Relaxed structures from a DFT study of interstitial H at the Σ5 (310)[001] symmetric tilt grain boundary in bcc Mo; one H atom per 0.31 nm² of boundary, pulled along its normal at 0 K with the lateral lattice held, 52-site bicrystal 5.2 Å across at its narrowest with boundaries 13 Å apart

They can include metastable forms, forms that only their symmetry keeps from distorting, and reference structures, such as a clean host or a free molecule. Many lattices were held, and may come from another functional. Learned potentials proposed many of the starting structures, and made any amorphous part.

A periodic cell (2 H and 52 Mo atoms), relaxed in r2SCAN with the lattice held, which leaves a compressive stress of 0.8 GPa along z:
54
Lattice="6.3104 0 0 -1.5776 4.9888 0 0 0 26.4283" pbc="T T T"
Mo 4.743 4.43 0.01
Mo 1.216 1.505 1.208
Mo 4.376 1.495 1.225
Mo -0.271 3.506 2.125
Mo 2.883 3.504 2.141
Mo 2.864 0.489 3.128
Mo 6.025 0.49 3.117
Mo 1.301 2.498 4.131
Mo 4.457 2.497 4.135
Mo -0.279 4.485 5.111
Mo 2.877 4.488 5.113
Mo -0.282 1.491 6.105
Mo 2.873 1.492 6.105
Mo 1.295 3.495 7.112
Mo 4.45 3.497 7.113
Mo 1.296 0.501 8.105
Mo 4.453 0.502 8.107
Mo -0.279 2.489 9.088
Mo 2.878 2.489 9.083
Mo 1.285 4.498 10.092
Mo 4.44 4.496 10.097
Mo 1.3 1.482 11.074
Mo 4.458 1.483 11.095
Mo -0.374 3.489 12.013
Mo 2.802 3.485 11.995
Mo -0.021 0.563 13.223
Mo 3.157 0.553 13.205
H 1.576 1.756 13.207
Mo 0.348 3.496 14.439
Mo 3.508 3.487 14.421
Mo 4.994 1.486 15.339
Mo 1.84 1.487 15.356
Mo -1.302 4.502 16.331
Mo 1.859 4.503 16.343
Mo 0.267 2.495 17.349
Mo 3.422 2.494 17.346
Mo 1.847 0.504 18.328
Mo 5.002 0.507 18.325
Mo 1.85 3.5 19.32
Mo 5.006 3.501 19.319
Mo 0.274 1.496 20.327
Mo 3.429 1.498 20.326
Mo 0.271 4.491 21.322
Mo 3.427 4.492 21.319
Mo 1.846 2.503 22.297
Mo 5.002 2.504 22.302
Mo 0.283 0.497 23.311
Mo 3.438 0.495 23.307
Mo 0.265 3.51 24.309
Mo 3.423 3.512 24.288
Mo 1.923 1.508 25.211
Mo 5.098 1.505 25.228
H 3.146 3.235 26.398
Mo 1.565 4.439 26.42

A periodic cell (2 H and 52 Mo atoms), relaxed in r2SCAN with the lattice held, which leaves a tensile stress of 10.4 GPa along z:
54
Lattice="6.3104 0 0 -1.5776 4.9888 0 0 0 27.2212" pbc="T T T"
Mo 1.557 4.467 0.001
Mo 4.731 4.45 0.028
Mo 1.21 1.52 1.252
Mo 4.369 1.499 1.274
Mo -0.295 3.521 2.208
Mo 2.861 3.51 2.234
Mo 2.852 0.502 3.235
Mo 6.011 0.506 3.224
Mo 1.281 2.506 4.265
Mo 4.437 2.506 4.269
Mo -0.297 4.492 5.27
Mo 2.859 4.493 5.273
Mo -0.3 1.494 6.29
Mo 2.856 1.495 6.289
Mo 1.276 3.495 7.323
Mo 4.431 3.495 7.324
Mo 1.28 0.496 8.341
Mo 4.436 0.497 8.343
Mo 2.857 2.483 9.343
Mo -0.298 2.482 9.35
Mo 1.272 4.487 10.381
Mo 4.428 4.483 10.386
Mo 1.275 1.475 11.379
Mo 4.433 1.471 11.404
Mo 2.795 3.474 12.337
Mo -0.378 3.479 12.365
Mo -0.026 0.528 13.613
Mo 3.144 0.536 13.581
H 1.542 1.736 13.932
Mo 3.539 3.469 14.842
Mo 0.375 3.461 14.864
Mo 5.011 1.453 15.833
Mo 1.858 1.442 15.853
Mo -1.288 4.467 16.825
Mo 1.875 4.467 16.84
Mo 0.286 2.473 17.878
Mo 3.444 2.472 17.878
Mo 1.867 0.487 18.887
Mo 5.022 0.49 18.882
Mo 1.869 3.491 19.9
Mo 5.025 3.494 19.898
Mo 0.294 1.496 20.935
Mo 3.449 1.5 20.935
Mo 3.445 4.502 21.948
Mo 0.289 4.502 21.952
Mo 1.864 2.52 22.957
Mo 5.023 2.518 22.959
Mo 0.299 0.524 24.005
Mo 3.451 0.524 23.997
Mo 0.283 3.539 25.005
Mo 3.44 3.548 24.978
Mo 1.949 1.528 25.979
Mo 5.125 1.53 25.985
H 3.115 3.261 26.901

A periodic cell (2 H and 52 Mo atoms), relaxed in r2SCAN with the lattice held, which leaves a tensile stress of 19.5 GPa along z:
54
Lattice="6.3104 0 0 -1.5776 4.9888 0 0 0 28.014" pbc="T T T"
Mo 1.548 4.507 -0.003
Mo 4.725 4.491 0.047
Mo 1.198 1.546 1.295
Mo 4.357 1.518 1.322
Mo -0.313 3.549 2.295
Mo 2.844 3.531 2.329
Mo 2.844 0.523 3.343
Mo 6.001 0.528 3.331
Mo 1.266 2.52 4.401
Mo 4.421 2.521 4.404
Mo -0.311 4.503 5.43
Mo 2.846 4.505 5.436
Mo -0.311 1.5 6.474
Mo 2.844 1.501 6.473
Mo 1.265 3.496 7.533
Mo 4.42 3.495 7.534
Mo 1.269 0.493 8.572
Mo 4.424 0.494 8.577
Mo -0.311 2.475 9.609
Mo 2.844 2.477 9.602
Mo 1.264 4.475 10.666
Mo 4.421 4.47 10.674
Mo 1.26 1.462 11.679
Mo 4.419 1.454 11.709
Mo -0.385 3.464 12.715
Mo 2.785 3.463 12.683
Mo -0.028 0.495 14.015
Mo 3.144 0.508 13.953
H 1.527 1.7 14.459
Mo 0.402 3.441 15.298
Mo 3.57 3.455 15.272
Mo 1.877 1.417 16.34
Mo 5.03 1.429 16.322
Mo -1.273 4.447 17.324
Mo 1.889 4.446 17.343
Mo 0.307 2.462 18.408
Mo 3.465 2.46 18.41
Mo 1.885 0.481 19.446
Mo 5.041 0.483 19.44
Mo 1.888 3.492 20.481
Mo 5.043 3.495 20.477
Mo 0.312 1.505 21.542
Mo 3.466 1.509 21.542
Mo 0.306 4.518 22.58
Mo 3.463 4.517 22.576
Mo 1.882 2.541 23.613
Mo 5.041 2.539 23.613
Mo 0.312 0.555 24.692
Mo 3.463 0.553 24.682
Mo 0.299 3.573 25.703
Mo 3.457 3.583 25.675
Mo 1.972 1.551 26.737
Mo 5.154 1.559 26.735
H 3.098 3.312 27.557

A periodic cell (2 H and 52 Mo atoms), relaxed in r2SCAN with the lattice held, which leaves a tensile stress of 26.2 GPa along z:
54
Lattice="6.3104 0 0 -1.5776 4.9888 0 0 0 28.8069" pbc="T T T"
Mo 4.722 4.53 0.127
Mo 1.192 1.565 1.335
Mo 4.348 1.527 1.383
Mo 2.842 3.543 2.437
Mo -0.321 3.576 2.381
Mo 6 0.543 3.442
Mo 2.846 0.535 3.461
Mo 1.266 2.528 4.544
Mo 4.419 2.53 4.545
Mo -0.312 4.507 5.593
Mo 2.845 4.51 5.605
Mo -0.31 1.501 6.66
Mo 2.845 1.502 6.661
Mo 1.266 3.494 7.741
Mo 4.422 3.491 7.742
Mo 1.269 0.486 8.799
Mo 4.424 0.485 8.807
Mo -0.309 2.464 9.859
Mo 2.844 2.467 9.857
Mo 1.265 4.46 10.943
Mo 4.425 4.452 10.956
Mo 1.255 1.441 11.972
Mo 4.418 1.427 12.012
Mo 2.776 3.456 13.029
Mo -0.386 3.437 13.058
Mo 3.155 0.467 14.275
Mo -0.023 0.455 14.468
H 1.511 1.681 14.972
Mo 0.424 3.417 15.748
Mo 3.592 3.43 15.705
Mo 1.884 1.392 16.834
Mo 5.04 1.395 16.809
Mo -1.269 4.425 17.827
Mo 1.891 4.424 17.857
Mo 0.312 2.447 18.945
Mo 3.47 2.447 18.951
Mo 1.89 0.474 20.008
Mo 5.047 0.477 20
Mo 1.893 3.49 21.065
Mo 5.047 3.495 21.058
Mo 0.316 1.512 22.147
Mo 3.47 1.513 22.144
Mo 0.312 4.533 23.203
Mo 3.47 4.527 23.2
Mo 1.888 2.559 24.263
Mo 5.045 2.556 24.259
Mo 0.313 0.584 25.37
Mo 3.468 0.579 25.356
Mo 0.303 3.612 26.401
Mo 3.468 3.617 26.365
Mo 1.997 1.569 27.494
Mo 5.181 1.597 27.474
H 3.082 3.357 28.229
Mo 1.535 4.547 28.75

A periodic cell (2 H and 52 Mo atoms), relaxed in r2SCAN with the lattice held, which leaves a tensile stress of 27.4 GPa along z:
54
Lattice="6.3104 0 0 -1.5776 4.9888 0 0 0 29.0051" pbc="T T T"
Mo 4.722 4.54 0.151
Mo 1.197 1.566 1.335
Mo 4.351 1.525 1.395
Mo -0.317 3.58 2.392
Mo 2.849 3.54 2.455
Mo 2.853 0.534 3.484
Mo 6.006 0.544 3.459
Mo 1.274 2.527 4.569
Mo 4.427 2.529 4.569
Mo -0.304 4.505 5.622
Mo 2.854 4.508 5.634
Mo -0.3 1.497 6.692
Mo 2.854 1.5 6.696
Mo 1.276 3.49 7.776
Mo 4.432 3.487 7.781
Mo 1.278 0.482 8.839
Mo 4.434 0.478 8.847
Mo -0.296 2.457 9.902
Mo 2.855 2.463 9.906
Mo 4.437 4.445 11.007
Mo 1.274 4.455 10.992
Mo 1.265 1.437 12.025
Mo 4.435 1.415 12.067
Mo -0.374 3.421 13.122
Mo 2.784 3.469 13.107
Mo 3.176 0.462 14.295
Mo -0.009 0.447 14.638
H 1.481 1.752 15.123
Mo 3.578 3.424 15.807
Mo 0.408 3.429 15.87
Mo 5.028 1.388 16.922
Mo 1.868 1.401 16.963
Mo -1.279 4.425 17.952
Mo 1.879 4.425 17.987
Mo 0.303 2.448 19.076
Mo 3.46 2.449 19.083
Mo 1.881 0.476 20.146
Mo 5.039 0.479 20.135
Mo 1.886 3.492 21.207
Mo 5.04 3.499 21.199
Mo 0.308 1.517 22.292
Mo 3.463 1.516 22.289
Mo 3.464 4.532 23.348
Mo 0.306 4.539 23.352
Mo 1.882 2.565 24.418
Mo 5.039 2.563 24.413
Mo 0.306 0.592 25.531
Mo 3.462 0.586 25.514
Mo 3.465 3.624 26.527
Mo 0.296 3.622 26.566
Mo 5.184 1.606 27.646
Mo 2 1.572 27.675
H 3.073 3.352 28.386
Mo 1.529 4.552 28.907

A periodic cell (2 H and 52 Mo atoms), relaxed in PBEsol with the lattice held, which leaves a compressive stress of 1.1 GPa along z:
54
Lattice="6.2637 0 0 -1.5659 4.9519 0 0 0 26.233" pbc="T T T"
Mo 4.708 4.361 0.01
Mo 1.226 1.488 1.195
Mo 4.362 1.474 1.213
Mo -0.254 3.477 2.111
Mo 2.877 3.476 2.127
Mo 2.859 0.482 3.104
Mo 5.998 0.482 3.094
Mo 1.307 2.474 4.096
Mo 4.441 2.473 4.1
Mo -0.26 4.446 5.069
Mo 2.873 4.448 5.071
Mo -0.263 1.474 6.057
Mo 2.869 1.475 6.057
Mo 1.303 3.463 7.056
Mo 4.434 3.465 7.056
Mo 1.305 0.49 8.041
Mo 4.438 0.491 8.043
Mo -0.259 2.465 9.018
Mo 2.875 2.464 9.013
Mo 1.295 4.455 10.012
Mo 4.426 4.454 10.015
Mo 1.311 1.459 10.982
Mo 4.445 1.461 11.001
Mo -0.352 3.459 11.922
Mo 2.799 3.457 11.904
H 1.575 1.809 13.047
Mo -0.013 0.59 13.127
Mo 3.14 0.577 13.104
Mo 0.332 3.476 14.33
Mo 3.468 3.463 14.312
Mo 1.817 1.474 15.243
Mo 4.948 1.474 15.227
Mo -1.304 4.468 16.211
Mo 1.835 4.469 16.22
Mo 0.254 2.478 17.216
Mo 3.387 2.476 17.213
Mo 1.822 0.502 18.187
Mo 4.954 0.504 18.186
Mo 1.825 3.476 19.174
Mo 4.957 3.476 19.173
Mo 0.26 1.486 20.173
Mo 3.391 1.488 20.172
Mo 0.256 4.459 21.159
Mo 3.39 4.46 21.157
Mo 1.82 2.487 22.13
Mo 4.954 2.486 22.135
Mo 0.268 0.496 23.131
Mo 3.4 0.495 23.128
Mo 0.249 3.488 24.118
Mo 3.383 3.491 24.099
Mo 1.895 1.493 25.02
Mo 5.046 1.49 25.039
H 3.119 3.142 26.172
Mo 1.554 4.373 26.221

A periodic cell (2 H and 52 Mo atoms), relaxed in PBEsol with the lattice held, which leaves a tensile stress of 10.5 GPa along z:
54
Lattice="6.2637 0 0 -1.5659 4.9519 0 0 0 27.02" pbc="T T T"
Mo 1.54 4.399 0.005
Mo 4.689 4.382 0.04
Mo 1.22 1.499 1.247
Mo 4.354 1.478 1.267
Mo -0.279 3.487 2.201
Mo 2.854 3.479 2.223
Mo 2.845 0.489 3.217
Mo 5.982 0.491 3.209
Mo 1.287 2.475 4.238
Mo 4.419 2.474 4.241
Mo -0.277 4.444 5.237
Mo 2.855 4.445 5.238
Mo -0.281 1.466 6.25
Mo 2.851 1.468 6.25
Mo 1.285 3.449 7.276
Mo 4.416 3.451 7.275
Mo 1.287 0.471 8.284
Mo 4.422 0.47 8.286
Mo -0.278 2.442 9.289
Mo 2.858 2.44 9.284
Mo 1.283 4.422 10.311
Mo 4.412 4.422 10.317
Mo 1.294 1.424 11.291
Mo 4.427 1.431 11.312
Mo -0.376 3.435 12.29
Mo 2.78 3.439 12.277
H 1.594 1.792 13.212
Mo -0.007 0.573 13.55
Mo 3.142 0.556 13.515
Mo 0.329 3.477 14.777
Mo 3.463 3.456 14.757
Mo 1.829 1.476 15.732
Mo 4.962 1.469 15.711
Mo -1.3 4.464 16.718
Mo 1.837 4.467 16.727
Mo 3.396 2.481 17.748
Mo 0.263 2.482 17.751
Mo 1.827 0.511 18.748
Mo 4.96 0.512 18.747
Mo 1.831 3.488 19.76
Mo 4.964 3.489 19.759
Mo 0.266 1.505 20.784
Mo 3.397 1.507 20.785
Mo 0.26 4.485 21.796
Mo 3.395 4.485 21.793
Mo 1.825 2.515 22.794
Mo 4.96 2.513 22.798
Mo 0.27 0.534 23.827
Mo 3.399 0.533 23.82
Mo 0.255 3.524 24.822
Mo 3.388 3.531 24.8
Mo 1.903 1.516 25.786
Mo 5.058 1.521 25.801
H 3.089 3.162 26.722

A periodic cell (2 H and 52 Mo atoms), relaxed in PBEsol with the lattice held, which leaves a tensile stress of 19.7 GPa along z:
54
Lattice="6.2637 0 0 -1.5659 4.9519 0 0 0 27.807" pbc="T T T"
Mo 1.527 4.428 0.009
Mo 4.677 4.412 0.073
Mo 1.212 1.511 1.29
Mo 4.345 1.482 1.316
Mo -0.3 3.498 2.287
Mo 2.835 3.483 2.314
Mo 2.835 0.493 3.328
Mo 5.97 0.498 3.318
Mo 1.27 2.473 4.376
Mo 4.402 2.472 4.378
Mo -0.292 4.438 5.4
Mo 2.84 4.439 5.403
Mo -0.296 1.454 6.436
Mo 2.836 1.457 6.438
Mo 1.271 3.432 7.488
Mo 4.402 3.433 7.487
Mo 1.274 0.448 8.518
Mo 4.408 0.447 8.521
Mo -0.292 2.416 9.549
Mo 2.843 2.413 9.546
Mo 1.273 4.388 10.6
Mo 4.402 4.387 10.607
Mo 1.279 1.388 11.597
Mo 4.414 1.395 11.616
Mo -0.398 3.403 12.646
Mo 2.765 3.416 12.636
H 1.613 1.745 13.479
Mo 3.157 0.522 13.913
Mo 0.006 0.539 13.977
Mo 3.471 3.44 15.194
Mo 0.338 3.468 15.22
Mo 1.849 1.467 16.217
Mo 4.983 1.452 16.19
Mo -1.286 4.452 17.221
Mo 1.848 4.457 17.231
Mo 0.281 2.478 18.282
Mo 3.413 2.478 18.279
Mo 1.843 0.511 19.306
Mo 4.975 0.512 19.303
Mo 1.847 3.493 20.341
Mo 4.979 3.495 20.339
Mo 0.281 1.517 21.39
Mo 3.412 1.518 21.391
Mo 0.275 4.503 22.424
Mo 3.41 4.502 22.421
Mo 1.841 2.536 23.449
Mo 4.976 2.534 23.452
Mo 0.281 0.563 24.511
Mo 3.41 0.561 24.503
Mo 0.27 3.554 25.519
Mo 3.405 3.562 25.5
Mo 1.919 1.534 26.539
Mo 5.082 1.547 26.549
H 3.07 3.203 27.381

A periodic cell (2 H and 52 Mo atoms), relaxed in PBEsol with the lattice held, which leaves a tensile stress of 26.6 GPa along z:
54
Lattice="6.2637 0 0 -1.5659 4.9519 0 0 0 28.594" pbc="T T T"
Mo 4.664 4.437 0.15
Mo 1.21 1.519 1.329
Mo 4.34 1.478 1.37
Mo -0.313 3.506 2.368
Mo 2.823 3.479 2.41
Mo 2.83 0.491 3.443
Mo 5.962 0.497 3.426
Mo 1.261 2.465 4.514
Mo 4.392 2.464 4.514
Mo -0.301 4.425 5.559
Mo 2.832 4.426 5.567
Mo -0.304 1.436 6.619
Mo 2.828 1.439 6.623
Mo 1.264 3.41 7.693
Mo 4.395 3.408 7.691
Mo 1.264 0.421 8.743
Mo 4.4 0.417 8.748
Mo -0.3 2.383 9.798
Mo 2.834 2.381 9.797
Mo 4.398 4.345 10.884
Mo 1.267 4.351 10.877
Mo 1.267 1.345 11.893
Mo 4.408 1.351 11.916
Mo -0.42 3.36 12.987
Mo 2.748 3.395 12.992
H 1.626 1.689 13.758
Mo 3.178 0.481 14.258
Mo 0.021 0.503 14.449
Mo 3.475 3.423 15.626
Mo 0.345 3.465 15.668
Mo 4.998 1.435 16.665
Mo 1.861 1.463 16.708
Mo -1.278 4.445 17.723
Mo 1.855 4.451 17.741
Mo 0.292 2.478 18.812
Mo 3.423 2.478 18.812
Mo 1.852 0.517 19.865
Mo 4.986 0.518 19.856
Mo 1.857 3.503 20.921
Mo 4.988 3.507 20.917
Mo 0.29 1.535 21.989
Mo 3.421 1.532 21.99
Mo 0.285 4.526 23.046
Mo 3.42 4.522 23.041
Mo 1.851 2.561 24.095
Mo 4.985 2.559 24.096
Mo 0.287 0.597 25.181
Mo 3.419 0.592 25.174
Mo 0.278 3.592 26.214
Mo 3.418 3.598 26.19
Mo 1.938 1.548 27.289
Mo 5.107 1.582 27.286
H 3.06 3.255 28.056
Mo 1.507 4.461 28.56

A periodic cell (2 H and 52 Mo atoms), relaxed in PBEsol with the lattice held, which leaves a tensile stress of 27.6 GPa along z:
54
Lattice="6.2637 0 0 -1.5659 4.9519 0 0 0 29.381" pbc="T T T"
Mo 4.73 4.658 0.485
Mo 1.608 1.519 1.544
Mo 4.77 1.51 1.489
Mo 0.072 3.529 2.567
Mo 3.186 3.538 2.579
Mo 0.059 0.542 3.626
Mo 3.195 0.536 3.633
Mo 1.625 2.519 4.715
Mo 4.756 2.51 4.7
Mo 0.056 4.472 5.764
Mo 3.187 4.479 5.778
Mo 0.057 1.482 6.829
Mo 3.187 1.485 6.825
Mo 1.618 3.454 7.9
Mo 4.75 3.454 7.896
Mo 4.751 0.456 8.947
Mo 1.617 0.463 8.964
Mo 0.047 2.42 10.007
Mo 3.185 2.421 10.021
Mo 1.628 4.391 11.106
Mo 4.753 4.399 11.101
Mo 4.778 1.404 12.125
Mo 1.63 1.407 12.156
Mo 0.054 3.423 13.177
Mo 3.19 3.442 13.255
H 2.021 1.968 13.959
Mo 3.117 0.291 14.316
Mo -0.036 0.284 15.166
Mo -0.077 3.431 16.176
Mo 3.086 3.42 16.229
Mo 1.507 1.404 17.263
Mo 4.621 1.411 17.253
Mo 1.498 4.405 18.319
Mo 4.634 4.399 18.311
Mo -0.063 2.431 19.386
Mo 3.068 2.422 19.4
Mo 4.637 0.47 20.449
Mo 1.505 0.462 20.463
Mo 1.506 3.457 21.511
Mo 4.636 3.459 21.515
Mo -0.058 1.488 22.582
Mo 3.075 1.488 22.585
Mo -0.058 4.485 23.632
Mo 3.076 4.478 23.649
Mo 1.508 2.521 24.708
Mo 4.646 2.522 24.692
Mo -0.06 0.543 25.787
Mo 3.065 0.551 25.793
Mo -0.086 3.539 26.81
Mo 3.062 3.534 26.841
Mo 1.504 1.501 27.943
Mo 4.638 1.518 27.862
H 2.669 2.977 28.644
Mo 1.575 4.655 29.001

A periodic cell (2 H and 52 Mo atoms), relaxed in PBEsol with the lattice held, which leaves a tensile stress of 27.8 GPa along z:
54
Lattice="6.2637 0 0 -1.5659 4.9519 0 0 0 29.5777" pbc="T T T"
Mo 4.735 4.684 0.552
Mo 4.763 1.515 1.541
Mo 1.603 1.515 1.582
Mo 0.072 3.532 2.619
Mo 3.183 3.543 2.637
Mo 0.058 0.544 3.677
Mo 3.195 0.537 3.685
Mo 4.755 2.512 4.747
Mo 1.625 2.521 4.765
Mo 0.056 4.474 5.818
Mo 3.187 4.482 5.833
Mo 0.057 1.484 6.882
Mo 3.188 1.486 6.878
Mo 4.751 3.456 7.95
Mo 1.618 3.456 7.953
Mo 1.617 0.465 9.017
Mo 4.751 0.457 8.998
Mo 0.048 2.421 10.06
Mo 3.186 2.423 10.08
Mo 1.631 4.394 11.167
Mo 4.755 4.401 11.156
Mo 1.63 1.411 12.209
Mo 4.78 1.399 12.176
Mo 0.054 3.431 13.227
Mo 3.187 3.434 13.328
H 2.043 1.945 14.015
Mo 3.127 0.265 14.373
Mo -0.038 0.257 15.322
Mo -0.069 3.423 16.317
Mo 3.094 3.42 16.36
Mo 1.514 1.395 17.411
Mo 4.624 1.406 17.395
Mo 1.502 4.4 18.462
Mo 4.638 4.393 18.453
Mo -0.059 2.426 19.525
Mo 3.072 2.417 19.541
Mo 1.509 0.456 20.608
Mo 4.641 0.464 20.593
Mo 1.509 3.452 21.655
Mo 4.639 3.454 21.658
Mo -0.054 1.482 22.726
Mo 3.079 1.482 22.73
Mo -0.055 4.481 23.773
Mo 3.079 4.472 23.793
Mo 4.649 2.516 24.835
Mo 1.51 2.515 24.857
Mo -0.058 0.537 25.932
Mo 3.066 0.544 25.947
Mo -0.083 3.541 26.951
Mo 3.067 3.526 26.984
Mo 4.644 1.505 27.998
Mo 1.514 1.509 28.111
H 2.647 3.004 28.792
Mo 1.569 4.686 29.155

A periodic cell (2 H and 52 Mo atoms), relaxed in RPBE with the lattice held, which leaves a compressive stress of 1.2 GPa along z:
54
Lattice="6.3545 0 0 -1.5886 5.0237 0 0 0 26.6131" pbc="T T T"
Mo 1.574 4.446 -0.002
Mo 4.775 4.429 0.018
Mo 1.245 1.498 1.223
Mo 4.428 1.483 1.242
Mo -0.261 3.515 2.145
Mo 2.915 3.51 2.164
Mo 6.08 0.479 3.146
Mo 2.897 0.477 3.156
Mo 1.324 2.5 4.164
Mo 4.502 2.499 4.168
Mo -0.267 4.501 5.15
Mo 2.911 4.503 5.152
Mo -0.271 1.486 6.15
Mo 2.907 1.487 6.151
Mo 1.318 3.504 7.164
Mo 4.495 3.506 7.164
Mo 1.319 0.489 8.161
Mo 4.498 0.49 8.163
Mo 2.913 2.491 9.147
Mo -0.267 2.492 9.152
Mo 1.307 4.512 10.162
Mo 4.483 4.511 10.167
Mo 1.326 1.474 11.142
Mo 4.505 1.478 11.164
Mo -0.366 3.504 12.099
Mo 2.834 3.504 12.082
H 1.604 1.766 13.174
Mo -0.014 0.586 13.324
Mo 3.187 0.568 13.304
Mo 0.333 3.531 14.548
Mo 3.516 3.516 14.529
Mo 1.846 1.504 15.47
Mo 5.022 1.5 15.451
Mo -1.319 4.536 16.452
Mo 1.864 4.537 16.462
Mo 0.259 2.515 17.474
Mo 3.437 2.514 17.47
Mo 1.85 0.511 18.457
Mo 5.028 0.514 18.456
Mo 1.853 3.527 19.457
Mo 5.031 3.528 19.456
Mo 0.266 1.508 20.47
Mo 3.442 1.51 20.47
Mo 0.263 4.524 21.47
Mo 3.442 4.525 21.467
Mo 1.848 2.523 22.453
Mo 5.027 2.522 22.458
Mo 0.277 0.503 23.474
Mo 3.454 0.502 23.469
Mo 3.434 3.54 24.449
Mo 0.255 3.535 24.471
Mo 1.926 1.51 25.389
Mo 5.126 1.51 25.406
H 3.157 3.249 26.479

A periodic cell (2 H and 52 Mo atoms), relaxed in RPBE with the lattice held, which leaves a tensile stress of 9.1 GPa along z:
54
Lattice="6.3545 0 0 -1.5886 5.0237 0 0 0 27.4115" pbc="T T T"
Mo 4.757 4.447 0.048
Mo 1.56 4.472 0.013
Mo 1.235 1.507 1.272
Mo 4.417 1.484 1.295
Mo -0.287 3.523 2.236
Mo 2.891 3.512 2.264
Mo 2.882 0.482 3.269
Mo 6.063 0.486 3.261
Mo 1.301 2.498 4.306
Mo 4.479 2.497 4.31
Mo -0.287 4.495 5.319
Mo 2.891 4.497 5.321
Mo -0.291 1.475 6.344
Mo 2.887 1.477 6.345
Mo 1.299 3.487 7.386
Mo 4.475 3.489 7.385
Mo 1.301 0.466 8.404
Mo 4.48 0.465 8.409
Mo -0.286 2.467 9.424
Mo 2.894 2.464 9.42
Mo 1.295 4.476 10.465
Mo 4.469 4.476 10.473
Mo 1.31 1.436 11.451
Mo 4.489 1.445 11.476
Mo -0.392 3.478 12.471
Mo 2.811 3.484 12.461
H 1.634 1.752 13.364
Mo 3.198 0.545 13.718
Mo 0.002 0.568 13.754
Mo 0.342 3.532 15
Mo 3.523 3.51 14.978
Mo 5.045 1.494 15.942
Mo 1.867 1.504 15.969
Mo -1.305 4.531 16.966
Mo 1.877 4.535 16.974
Mo 0.279 2.519 18.015
Mo 3.457 2.518 18.012
Mo 1.867 0.519 19.027
Mo 5.045 0.521 19.024
Mo 5.049 3.541 20.049
Mo 1.871 3.539 20.05
Mo 0.283 1.528 21.09
Mo 3.459 1.529 21.091
Mo 0.278 4.551 22.115
Mo 3.457 4.551 22.11
Mo 5.044 2.55 23.13
Mo 1.864 2.552 23.126
Mo 0.289 0.54 24.178
Mo 3.463 0.541 24.17
Mo 0.269 3.571 25.182
Mo 3.447 3.581 25.155
Mo 1.947 1.532 26.167
Mo 5.15 1.539 26.176
H 3.123 3.265 27.067

A periodic cell (2 H and 52 Mo atoms), relaxed in RPBE with the lattice held, which leaves a tensile stress of 17.3 GPa along z:
54
Lattice="6.3545 0 0 -1.5886 5.0237 0 0 0 28.2099" pbc="T T T"
Mo 1.547 4.504 0.011
Mo 4.745 4.481 0.083
Mo 1.224 1.518 1.313
Mo 4.405 1.49 1.344
Mo -0.307 3.536 2.324
Mo 2.873 3.518 2.358
Mo 2.871 0.488 3.38
Mo 6.051 0.493 3.37
Mo 1.285 2.497 4.444
Mo 4.461 2.497 4.447
Mo -0.301 4.49 5.482
Mo 2.877 4.492 5.486
Mo -0.304 1.464 6.531
Mo 2.873 1.467 6.534
Mo 1.286 3.47 7.598
Mo 4.462 3.471 7.598
Mo 1.288 0.443 8.639
Mo 4.467 0.441 8.644
Mo -0.299 2.439 9.686
Mo 2.881 2.437 9.683
Mo 1.287 4.441 10.755
Mo 4.461 4.44 10.765
Mo 1.298 1.398 11.756
Mo 4.479 1.407 11.78
Mo -0.418 3.446 12.827
Mo 2.791 3.463 12.826
H 1.661 1.708 13.636
Mo 3.218 0.51 14.116
Mo 0.021 0.534 14.188
Mo 0.361 3.525 15.448
Mo 3.543 3.496 15.418
Mo 5.073 1.478 16.428
Mo 1.892 1.496 16.462
Mo -1.285 4.521 17.474
Mo 1.895 4.527 17.484
Mo 3.481 2.518 18.548
Mo 0.304 2.518 18.55
Mo 1.888 0.523 19.59
Mo 5.066 0.524 19.586
Mo 1.892 3.548 20.638
Mo 5.07 3.55 20.635
Mo 0.303 1.544 21.701
Mo 3.479 1.544 21.702
Mo 0.297 4.573 22.748
Mo 3.478 4.571 22.744
Mo 1.884 2.577 23.787
Mo 5.065 2.575 23.791
Mo 0.303 0.573 24.87
Mo 3.478 0.572 24.86
Mo 0.286 3.607 25.885
Mo 3.467 3.615 25.861
Mo 1.972 1.552 26.93
Mo 5.183 1.568 26.931
H 3.104 3.306 27.742

A periodic cell (2 H and 52 Mo atoms), relaxed in RPBE with the lattice held, which leaves a tensile stress of 23.3 GPa along z:
54
Lattice="6.3545 0 0 -1.5886 5.0237 0 0 0 29.0083" pbc="T T T"
Mo 4.727 4.516 0.189
Mo 1.221 1.527 1.358
Mo 4.401 1.489 1.412
Mo -0.318 3.551 2.412
Mo 2.868 3.515 2.471
Mo 2.869 0.487 3.506
Mo 6.045 0.497 3.487
Mo 1.279 2.492 4.593
Mo 4.455 2.493 4.591
Mo -0.307 4.481 5.651
Mo 2.872 4.484 5.66
Mo -0.308 1.448 6.722
Mo 2.869 1.454 6.727
Mo 4.458 3.449 7.81
Mo 1.281 3.453 7.81
Mo 1.281 0.421 8.872
Mo 4.462 0.415 8.878
Mo -0.303 2.412 9.94
Mo 2.875 2.408 9.945
Mo 1.283 4.409 11.038
Mo 4.462 4.403 11.049
Mo 1.29 1.36 12.057
Mo 4.48 1.365 12.088
Mo -0.442 3.404 13.169
Mo 2.769 3.453 13.198
H 1.678 1.674 13.922
Mo 3.243 0.479 14.443
Mo 0.039 0.499 14.693
Mo 0.364 3.528 15.916
Mo 3.544 3.489 15.863
Mo 5.083 1.466 16.916
Mo 1.897 1.502 16.976
Mo -1.281 4.52 17.99
Mo 1.896 4.53 18.01
Mo 0.31 2.524 19.095
Mo 3.485 2.526 19.097
Mo 1.893 0.534 20.165
Mo 5.072 0.537 20.155
Mo 1.897 3.564 21.232
Mo 5.074 3.569 21.226
Mo 0.307 1.569 22.314
Mo 3.484 1.565 22.314
Mo 0.303 4.603 23.383
Mo 3.484 4.597 23.377
Mo 1.89 2.609 24.449
Mo 5.069 2.606 24.444
Mo 3.482 0.609 25.543
Mo 0.303 0.614 25.553
Mo 0.285 3.652 26.592
Mo 3.475 3.657 26.562
Mo 1.996 1.563 27.703
Mo 5.206 1.614 27.673
H 3.088 3.344 28.427
Mo 1.524 4.539 28.948
